Relaxed structures: RbNaZnS2

Shear strain was applied to RbNaZnS2 between [010] and [100]. The strain is the decrease of the right angle between them, in hundredths of a radian. Indices refer to the conventional cell of the ordered crystal (C2/c). Only the atoms relaxed in the strained cells.

RbNaZnS2 (C2/c), relaxed in LDA (CP2K):
{"group": "C2/c", "cell": {"a": 8.121, "b": 11.138, "c": 6.411, "beta": 124.86}, "sites": [["Na", "4e", 0, 0.2366, 0.25], ["Rb", "4e", 0, 0.1251, 0.75], ["S", "8f", 0.1845, 0.3933, 0.6354], ["Zn", "4e", 0, 0.4965, 0.75]]}

RbNaZnS2 (C2/c), +1.8% shear strain between [010] and [100], relaxed in r2SCAN (our DFT code):
{"group": "P-1", "cell": {"a": 6.423, "b": 7.03, "c": 7.058, "alpha": 111.11, "beta": 107.84, "gamma": 106.36}, "sites": [["Na", "2i", 0.4836, 0.2365, 0.4788], ["Rb", "2i", 0.1281, 0.8767, 0.7593], ["S", "2i", 0.16, 0.787, 0.2156], ["S", "2i", 0.4529, 0.5807, 0.7891], ["Zn", "2i", 0.2456, 0.4954, 0.9919]]}

RbNaZnS2 (C2/c), +1.8% shear strain between [010] and [100], relaxed in PBEsol (our DFT code):
{"group": "P-1", "cell": {"a": 6.42, "b": 6.965, "c": 7.012, "alpha": 111.34, "beta": 108.41, "gamma": 105.61}, "sites": [["Na", "2i", 0.4833, 0.2364, 0.4783], ["Rb", "2i", 0.1304, 0.8787, 0.7614], ["S", "2i", 0.1569, 0.7872, 0.2135], ["S", "2i", 0.4514, 0.5826, 0.791], ["Zn", "2i", 0.2453, 0.4951, 0.9915]]}

RbNaZnS2 (C2/c), +1.8% shear strain between [010] and [100], relaxed in r2SCAN+D3(BJ) (our DFT code):
{"group": "P-1", "cell": {"a": 6.386, "b": 6.986, "c": 6.99, "alpha": 111.24, "beta": 107.98, "gamma": 106.25}, "sites": [["Na", "2i", 0.4826, 0.2357, 0.4778], ["Rb", "2i", 0.1258, 0.8744, 0.7555], ["S", "2i", 0.1599, 0.7887, 0.2172], ["S", "2i", 0.4516, 0.5814, 0.7879], ["Zn", "2i", 0.2459, 0.4956, 0.9924]]}

RbNaZnS2 (C2/c), +1.8% shear strain between [010] and [100], relaxed in LDA (CP2K):
{"group": "P-1", "cell": {"a": 6.412, "b": 6.832, "c": 6.895, "alpha": 112.01, "beta": 104.86, "gamma": 109.36}, "sites": [["Na", "2i", 0.4806, 0.4726, 0.2334], ["Rb", "2i", 0.1237, 0.7497, 0.8723], ["S", "2i", 0.1542, 0.2156, 0.789], ["S", "2i", 0.4459, 0.7886, 0.5817], ["Zn", "2i", 0.2462, 0.9932, 0.496]]}

RbNaZnS2 (C2/c), +3.6% shear strain between [010] and [100], relaxed in r2SCAN (our DFT code):
{"group": "P-1", "cell": {"a": 6.423, "b": 6.998, "c": 7.03, "alpha": 110.71, "beta": 106.35, "gamma": 107.5}, "sites": [["Na", "2i", 0.4782, 0.4796, 0.2341], ["Rb", "2i", 0.1269, 0.7597, 0.874], ["S", "2i", 0.1581, 0.2179, 0.7846], ["S", "2i", 0.4572, 0.7916, 0.5856], ["Zn", "2i", 0.2453, 0.9917, 0.4946]]}

RbNaZnS2 (C2/c), +3.6% shear strain between [010] and [100], relaxed in PBEsol (our DFT code):
{"group": "P-1", "cell": {"a": 6.42, "b": 6.953, "c": 6.966, "alpha": 110.94, "beta": 105.6, "gamma": 108.07}, "sites": [["Na", "2i", 0.4779, 0.4792, 0.2342], ["Rb", "2i", 0.1303, 0.762, 0.8771], ["S", "2i", 0.1553, 0.2157, 0.7851], ["S", "2i", 0.4555, 0.7934, 0.5872], ["Zn", "2i", 0.2448, 0.9913, 0.4945]]}

RbNaZnS2 (C2/c), +3.6% shear strain between [010] and [100], relaxed in r2SCAN+D3(BJ) (our DFT code):
{"group": "P-1", "cell": {"a": 6.386, "b": 6.93, "c": 6.986, "alpha": 110.84, "beta": 106.25, "gamma": 107.64}, "sites": [["Na", "2i", 0.4768, 0.4788, 0.233], ["Rb", "2i", 0.1239, 0.756, 0.8713], ["S", "2i", 0.158, 0.2197, 0.7862], ["S", "2i", 0.4562, 0.7906, 0.5866], ["Zn", "2i", 0.2455, 0.9922, 0.4949]]}

RbNaZnS2 (C2/c), +3.6% shear strain between [010] and [100], relaxed in LDA (CP2K):
{"group": "P-1", "cell": {"a": 6.412, "b": 6.773, "c": 6.895, "alpha": 111.62, "beta": 104.85, "gamma": 109.03}, "sites": [["Na", "2i", 0.4747, 0.4725, 0.229], ["Rb", "2i", 0.1222, 0.7503, 0.8694], ["S", "2i", 0.1523, 0.2175, 0.7865], ["S", "2i", 0.4494, 0.79, 0.5854], ["Zn", "2i", 0.2463, 0.9935, 0.4956]]}

RbNaZnS2 (C2/c), +5.4% shear strain between [010] and [100], relaxed in r2SCAN (our DFT code):
{"group": "P-1", "cell": {"a": 6.423, "b": 6.939, "c": 7.031, "alpha": 110.31, "beta": 106.34, "gamma": 107.16}, "sites": [["Na", "2i", 0.4733, 0.4812, 0.2321], ["Rb", "2i", 0.1259, 0.7604, 0.8717], ["S", "2i", 0.1563, 0.2201, 0.7823], ["S", "2i", 0.4617, 0.7941, 0.5905], ["Zn", "2i", 0.2448, 0.9914, 0.4939]]}

RbNaZnS2 (C2/c), +5.4% shear strain between [010] and [100], relaxed in PBEsol (our DFT code):
{"group": "P-1", "cell": {"a": 6.42, "b": 6.893, "c": 6.966, "alpha": 110.54, "beta": 105.59, "gamma": 107.72}, "sites": [["Na", "2i", 0.4728, 0.4808, 0.2323], ["Rb", "2i", 0.1305, 0.7628, 0.8757], ["S", "2i", 0.1536, 0.2179, 0.7829], ["S", "2i", 0.4598, 0.7961, 0.5921], ["Zn", "2i", 0.2442, 0.991, 0.4937]]}

RbNaZnS2 (C2/c), +5.4% shear strain between [010] and [100], relaxed in r2SCAN+D3(BJ) (our DFT code):
{"group": "P-1", "cell": {"a": 6.387, "b": 6.871, "c": 6.987, "alpha": 110.44, "beta": 106.23, "gamma": 107.3}, "sites": [["Na", "2i", 0.4714, 0.4804, 0.2308], ["Rb", "2i", 0.1226, 0.7568, 0.8687], ["S", "2i", 0.1562, 0.2221, 0.7838], ["S", "2i", 0.4609, 0.7934, 0.5919], ["Zn", "2i", 0.245, 0.9918, 0.4941]]}

RbNaZnS2 (C2/c), +5.4% shear strain between [010] and [100], relaxed in LDA (CP2K):
{"group": "P-1", "cell": {"a": 6.412, "b": 6.714, "c": 6.896, "alpha": 111.23, "beta": 104.84, "gamma": 108.7}, "sites": [["Na", "2i", 0.4693, 0.4757, 0.2288], ["Rb", "2i", 0.1224, 0.7515, 0.8681], ["S", "2i", 0.1512, 0.22, 0.7847], ["S", "2i", 0.4545, 0.7939, 0.5917], ["Zn", "2i", 0.2452, 0.9926, 0.4945]]}
